Relaxed structures: Fm-3m AgBr(100) on Cmcm Ta3N5(001)

5 cells of AgBr(100) on 4 of Ta3N5(001), with [011] along [100]; the film is strained by +0.9% and −4.5% in the plane and +2.0% along its normal. The learned potential PET-MAD placed the film on the substrate, for up to three pairs of terminations. DFT then relaxed up to 6 Å on each side of the interface, with the rest of the substrate held and the rest of the film rigid, and the same atoms of each slab alone.

The interface (40 Ag, 40 Br, 100 N and 60 Ta atoms), relaxed in r2SCAN+rVV10:
240
Lattice="3.874 0 0 0 20.4808 0 0 0 61.44" pbc="T T F"
N 1.934 2.02 6.785
N 3.871 7.14 6.785
N 1.934 12.26 6.785
N 3.871 17.38 6.785
Ta 3.871 1.461 7.051
Ta 1.934 6.581 7.051
Ta 3.871 11.702 7.051
Ta 1.934 16.822 7.051
N 1.935 4.817 7.508
N 3.872 9.937 7.508
N 1.935 15.057 7.508
N 3.872 20.177 7.508
Ta 1.936 3.241 8.611
Ta 3.873 8.361 8.611
Ta 1.936 13.481 8.611
Ta 3.873 18.601 8.611
N 3.873 2.507 8.721
N 1.936 7.627 8.721
N 3.873 12.748 8.721
N 1.936 17.868 8.721
N 1.939 4.658 10.119
N 0.002 9.778 10.119
N 1.939 14.898 10.119
N 0.002 20.018 10.119
N 1.937 1.987 10.522
N 3.873 7.107 10.522
N 1.937 12.227 10.522
N 3.873 17.347 10.522
Ta 0.002 1.381 10.72
Ta 1.94 6.501 10.72
Ta 0.002 11.621 10.72
Ta 1.94 16.741 10.72
Ta 1.937 3.752 11.933
Ta 0 8.872 11.933
Ta 1.937 13.992 11.933
Ta 0 19.112 11.933
N 0 3.158 12.073
N 1.937 8.278 12.073
N 0 13.398 12.073
N 1.937 18.518 12.073
N 0 0.482 12.54
N 1.937 5.602 12.54
N 0 10.722 12.54
N 1.937 15.842 12.54
Ta 0 2.016 13.884
N 1.937 2.694 13.884
Ta 1.937 7.136 13.884
N 0 7.814 13.884
Ta 0 12.257 13.884
N 1.937 12.934 13.884
Ta 1.937 17.377 13.884
N 0 18.054 13.884
N 0 0.482 15.228
N 1.937 5.602 15.228
N 0 10.722 15.228
N 1.937 15.842 15.228
N 0 3.158 15.696
N 1.937 8.278 15.696
N 0 13.398 15.696
N 1.937 18.518 15.696
Ta 1.937 3.752 15.835
Ta 0 8.872 15.835
Ta 1.937 13.992 15.835
Ta 0 19.112 15.835
Ta 0 1.369 17.069
Ta 1.937 6.489 17.069
Ta 0 11.609 17.069
Ta 1.937 16.729 17.069
N 1.937 1.963 17.209
N 0 7.083 17.209
N 1.937 12.203 17.209
N 0 17.323 17.209
N 1.937 4.639 17.676
N 0 9.759 17.676
N 1.937 14.879 17.676
N 0 19.999 17.676
N 0 2.426 19.02
Ta 1.937 3.104 19.02
N 1.937 7.547 19.02
Ta 0 8.224 19.02
N 0 12.667 19.02
Ta 1.937 13.344 19.02
N 1.937 17.787 19.02
Ta 0 18.464 19.02
N 1.937 4.639 20.364
N 0 9.759 20.364
N 1.937 14.879 20.364
N 0 19.999 20.364
N 1.937 1.963 20.831
N 0 7.083 20.831
N 1.937 12.203 20.831
N 0 17.323 20.831
Ta 0 1.369 20.972
Ta 1.937 6.489 20.972
Ta 0 11.609 20.972
Ta 1.937 16.729 20.972
Ta 1.937 3.752 22.205
Ta 0 8.872 22.205
Ta 1.937 13.992 22.205
Ta 0 19.112 22.205
N 0 3.158 22.345
N 1.937 8.278 22.345
N 0 13.398 22.345
N 1.937 18.518 22.345
N 0 0.482 22.812
N 1.937 5.602 22.812
N 0 10.722 22.812
N 1.937 15.842 22.812
Ta 0 2.016 24.156
N 1.937 2.694 24.156
Ta 1.937 7.136 24.156
N 0 7.814 24.156
Ta 0 12.257 24.156
N 1.937 12.934 24.156
Ta 1.937 17.377 24.156
N 0 18.054 24.156
N 0 0.482 25.5
N 1.937 5.602 25.5
N 0 10.722 25.5
N 1.937 15.842 25.5
N 0 3.158 25.968
N 1.937 8.278 25.968
N 0 13.398 25.968
N 1.937 18.518 25.968
Ta 1.937 3.752 26.108
Ta 0 8.872 26.108
Ta 1.937 13.992 26.108
Ta 0 19.112 26.108
Ta 0.001 1.392 27.311
Ta 1.934 6.502 27.318
Ta 0.002 11.606 27.331
Ta 1.938 16.738 27.321
N 1.938 1.974 27.49
N 3.87 7.088 27.497
N 1.94 12.217 27.527
N 0.001 17.332 27.499
N 1.937 4.648 27.927
N 3.873 9.758 27.922
N 1.939 14.881 27.95
N 0.001 20.024 27.928
N 0.003 2.453 29.282
Ta 1.94 3.163 29.332
N 1.929 7.539 29.32
N 0.006 12.661 29.328
N 1.939 17.867 29.273
Ta 0.002 18.578 29.345
Ta 3.866 8.261 29.359
Ta 1.943 13.392 29.361
N 3.871 9.837 30.515
N 1.934 4.731 30.571
N 1.945 15.014 30.614
N 0.004 20.103 30.637
Ta 0.004 1.421 31.05
Ta 1.941 16.852 31.023
N 0.003 17.336 31.033
N 1.942 1.98 31.081
Ta 1.927 6.484 31.073
Ta 0.005 11.544 31.095
N 3.862 7.102 31.16
N 1.945 12.188 31.163
Ag 0.005 14.643 31.824
Ag 1.952 3.745 32.787
Ag 0.001 19.544 32.881
Ag 3.82 8.236 33.186
Ag 1.983 13.012 33.322
Br 1.94 17.741 33.576
Br 0.013 1.793 33.74
Br 1.889 6.246 33.829
Br 0.039 10.74 33.752
Br 0.064 14.557 34.422
Br 2.244 20.381 36.735
Br 2.165 3.981 36.814
Br 2.401 8.101 36.851
Ag 0.339 10.148 36.938
Br 2.179 12.147 36.919
Ag 0.275 18.364 36.927
Ag 0.279 1.922 36.957
Ag 0.333 6.031 36.96
Br 2.191 16.387 37.034
Ag 0.29 14.242 37.118
Br 0.289 1.969 39.845
Ag 2.226 4.017 39.845
Br 0.289 6.065 39.845
Ag 2.226 8.114 39.845
Br 0.289 10.162 39.845
Ag 2.226 12.21 39.845
Br 0.289 14.258 39.845
Ag 2.226 16.306 39.845
Br 0.289 18.354 39.845
Ag 2.226 20.402 39.845
Ag 0.289 1.969 42.772
Br 2.226 4.017 42.772
Ag 0.289 6.065 42.772
Br 2.226 8.114 42.772
Ag 0.289 10.162 42.772
Br 2.226 12.21 42.772
Ag 0.289 14.258 42.772
Br 2.226 16.306 42.772
Ag 0.289 18.354 42.772
Br 2.226 20.402 42.772
Br 0.289 1.969 45.699
Ag 2.226 4.017 45.699
Br 0.289 6.065 45.699
Ag 2.226 8.114 45.699
Br 0.289 10.162 45.699
Ag 2.226 12.21 45.699
Br 0.289 14.258 45.699
Ag 2.226 16.306 45.699
Br 0.289 18.354 45.699
Ag 2.226 20.402 45.699
Ag 0.289 1.969 48.625
Br 2.226 4.017 48.625
Ag 0.289 6.065 48.625
Br 2.226 8.114 48.625
Ag 0.289 10.162 48.625
Br 2.226 12.21 48.625
Ag 0.289 14.258 48.625
Br 2.226 16.306 48.625
Ag 0.289 18.354 48.625
Br 2.226 20.402 48.625
Br 0.29 1.969 51.486
Br 0.29 6.065 51.486
Br 0.29 10.161 51.486
Br 0.29 14.258 51.486
Br 0.29 18.354 51.486
Ag 2.225 4.013 51.774
Ag 2.225 8.11 51.774
Ag 2.225 12.206 51.774
Ag 2.225 16.302 51.774
Ag 2.225 20.398 51.774
Ag 0.287 1.999 54.284
Ag 0.287 6.095 54.284
Ag 0.287 10.191 54.284
Ag 0.287 14.288 54.284
Ag 0.287 18.384 54.284
Br 2.225 4.048 54.656
Br 2.225 8.144 54.656
Br 2.225 12.24 54.656
Br 2.225 16.336 54.656
Br 2.225 20.432 54.656

The strained slab of Fm-3m AgBr(100) alone (40 Ag and 40 Br atoms), relaxed in r2SCAN+rVV10:
80
Lattice="3.874 0 0 0 20.4808 0 0 0 34.56" pbc="T T F"
Br 0.407 1.203 6.879
Br 0.209 5.297 6.87
Br 0.256 9.387 6.877
Br 0.38 13.482 6.871
Br 0.156 17.582 6.869
Ag 2.273 3.154 7.421
Ag 2.176 7.25 7.418
Ag 2.221 11.338 7.423
Ag 2.248 15.434 7.416
Ag 2.181 19.538 7.415
Ag 0.287 1.992 9.676
Ag 0.275 6.092 9.653
Ag 0.289 10.187 9.668
Ag 0.283 14.284 9.654
Ag 0.295 18.378 9.654
Br 2.208 4.022 10.065
Br 2.204 8.116 10.065
Br 2.247 12.213 10.064
Br 2.199 16.307 10.064
Br 2.249 20.401 10.066
Br 0.277 1.936 12.928
Ag 2.214 3.984 12.928
Br 0.277 6.032 12.928
Ag 2.214 8.081 12.928
Br 0.277 10.129 12.928
Ag 2.214 12.177 12.928
Br 0.277 14.225 12.928
Ag 2.214 16.273 12.928
Br 0.277 18.321 12.928
Ag 2.214 20.369 12.928
Ag 0.277 1.936 15.854
Br 2.214 3.984 15.854
Ag 0.277 6.032 15.854
Br 2.214 8.081 15.854
Ag 0.277 10.129 15.854
Br 2.214 12.177 15.854
Ag 0.277 14.225 15.854
Br 2.214 16.273 15.854
Ag 0.277 18.321 15.854
Br 2.214 20.369 15.854
Br 0.277 1.936 18.781
Ag 2.214 3.984 18.781
Br 0.277 6.032 18.781
Ag 2.214 8.081 18.781
Br 0.277 10.129 18.781
Ag 2.214 12.177 18.781
Br 0.277 14.225 18.781
Ag 2.214 16.273 18.781
Br 0.277 18.321 18.781
Ag 2.214 20.369 18.781
Ag 0.277 1.936 21.707
Br 2.214 3.984 21.707
Ag 0.277 6.032 21.707
Br 2.214 8.081 21.707
Ag 0.277 10.129 21.707
Br 2.214 12.177 21.707
Ag 0.277 14.225 21.707
Br 2.214 16.273 21.707
Ag 0.277 18.321 21.707
Br 2.214 20.369 21.707
Br 0.278 1.936 24.569
Br 0.278 6.032 24.569
Br 0.278 10.128 24.569
Br 0.278 14.225 24.569
Br 0.278 18.321 24.569
Ag 2.213 3.98 24.856
Ag 2.213 8.077 24.856
Ag 2.213 12.173 24.856
Ag 2.213 16.269 24.856
Ag 2.213 20.365 24.856
Ag 0.275 1.966 27.366
Ag 0.275 6.062 27.366
Ag 0.275 10.158 27.366
Ag 0.275 14.255 27.366
Ag 0.275 18.351 27.366
Br 2.212 4.015 27.738
Br 2.212 8.111 27.738
Br 2.212 12.207 27.738
Br 2.212 16.303 27.738
Br 2.212 20.399 27.738
